Relaxed point defects in IrRu3Te8 (Pnma)

Each is one defect in a periodic cell, named by the atoms that it adds and removes. Nearby atoms may have rearranged, and its site needn't be the most stable one. Unless it was free, the lattice is the bulk crystal's, which may come from another functional.

One interstitial H atom (HIr8Ru24Te64), relaxed in r2SCAN with the lattice free:
97
Lattice="-52.2462 0 -5.4102 52.2397 -4.0382 0.0638 -104.4793 0 -0.1276" pbc="T T T"
Ru -125.62 -1.015 -5.463
Ru -119.174 -1.015 -5.465
Ru -112.734 -1.016 -5.472
Ir -106.325 -1.011 -5.453
Ir -102.653 -3.034 -5.359
Ru -73.38 -1.015 -5.399
Ru -66.934 -1.015 -5.401
Ru -60.495 -1.015 -5.408
Ir -54.086 -1.019 -5.389
Te -100.229 -3.034 -4.299
Te -93.862 -3.034 -4.322
Te -87.424 -3.034 -4.331
Te -80.974 -3.034 -4.349
Te -41.623 -3.034 -4.257
Te -35.184 -3.034 -4.267
Te -28.735 -3.034 -4.285
Te -123.251 -1.015 -4.284
Te -116.81 -1.015 -4.294
Te -110.37 -1.015 -4.306
Te -48.112 -3.034 -4.244
Te -51.674 -1.095 -4.169
Te -71.011 -1.015 -4.22
Te -64.571 -1.015 -4.23
Te -58.13 -1.016 -4.242
Te -103.913 -0.935 -4.232
Te -129.929 -1.015 -4.109
Te -97.082 -1.014 -3.991
Te -90.643 -1.015 -3.997
Te -84.204 -1.015 -4.001
Te -77.69 -1.015 -4.045
Te -74.233 -3.034 -3.907
Te -67.79 -3.034 -3.902
Te -61.351 -3.034 -3.909
Te -54.893 -3.034 -3.873
Te -44.842 -1.016 -3.927
Te -38.403 -1.015 -3.934
Te -31.965 -1.015 -3.937
Te -21.993 -3.034 -3.844
Te -15.55 -3.034 -3.838
Te -9.111 -3.034 -3.846
Te -2.65 -3.034 -3.828
H 1.843 -3.034 -3.657
Ir -80.172 -1.015 -2.856
Ru -99.448 -1.011 -2.803
Ru -93.009 -1.015 -2.821
Ru -86.571 -1.015 -2.832
Ru -40.77 -1.015 -2.757
Ru -34.331 -1.015 -2.768
Ir -27.933 -1.015 -2.792
Ir -76.549 -3.034 -2.698
Ru -70.151 -3.034 -2.721
Ru -63.712 -3.034 -2.733
Ru -57.275 -3.034 -2.744
Ru -17.912 -3.034 -2.658
Ru -11.472 -3.034 -2.669
Ru -5.026 -3.034 -2.681
Ru -47.208 -1.02 -2.74
Ir -24.31 -3.034 -2.634
Te -101.846 -0.989 -1.657
Te -88.93 -1.015 -1.652
Te -72.516 -3.034 -1.552
Te -66.077 -3.034 -1.556
Te -59.638 -3.034 -1.563
Te -95.368 -1.018 -1.644
Te -82.488 -1.015 -1.645
Te -49.607 -1.042 -1.593
Te -43.128 -1.012 -1.581
Te -36.691 -1.015 -1.588
Te -30.248 -1.015 -1.582
Te -20.276 -3.034 -1.488
Te -13.837 -3.034 -1.492
Te -7.396 -3.034 -1.5
Te -52.932 -3.034 -1.373
Te -26.791 -3.034 -1.446
Te 25.448 -3.034 -1.382
Te -46.334 -3.034 -1.27
Te -39.909 -3.034 -1.262
Te -33.47 -3.034 -1.271
Te -0.708 -3.034 -1.336
Te -56.414 -1.016 -1.254
Te 5.881 -3.034 -1.173
Te 12.331 -3.034 -1.197
Te 18.77 -3.034 -1.207
Te -75.746 -1.015 -1.205
Te -69.296 -1.015 -1.224
Te -62.857 -1.015 -1.234
Te -17.057 -1.015 -1.16
Te -10.617 -1.015 -1.17
Te -4.174 -1.015 -1.19
Te -23.507 -1.015 -1.141
Ru -43.985 -3.034 -0.087
Ru -37.548 -3.034 -0.089
Ru -31.103 -3.034 -0.09
Ir 1.808 -3.034 -0.086
Ru 8.251 -3.034 -0.016
Ru 14.692 -3.034 -0.025
Ru 21.137 -3.034 -0.027
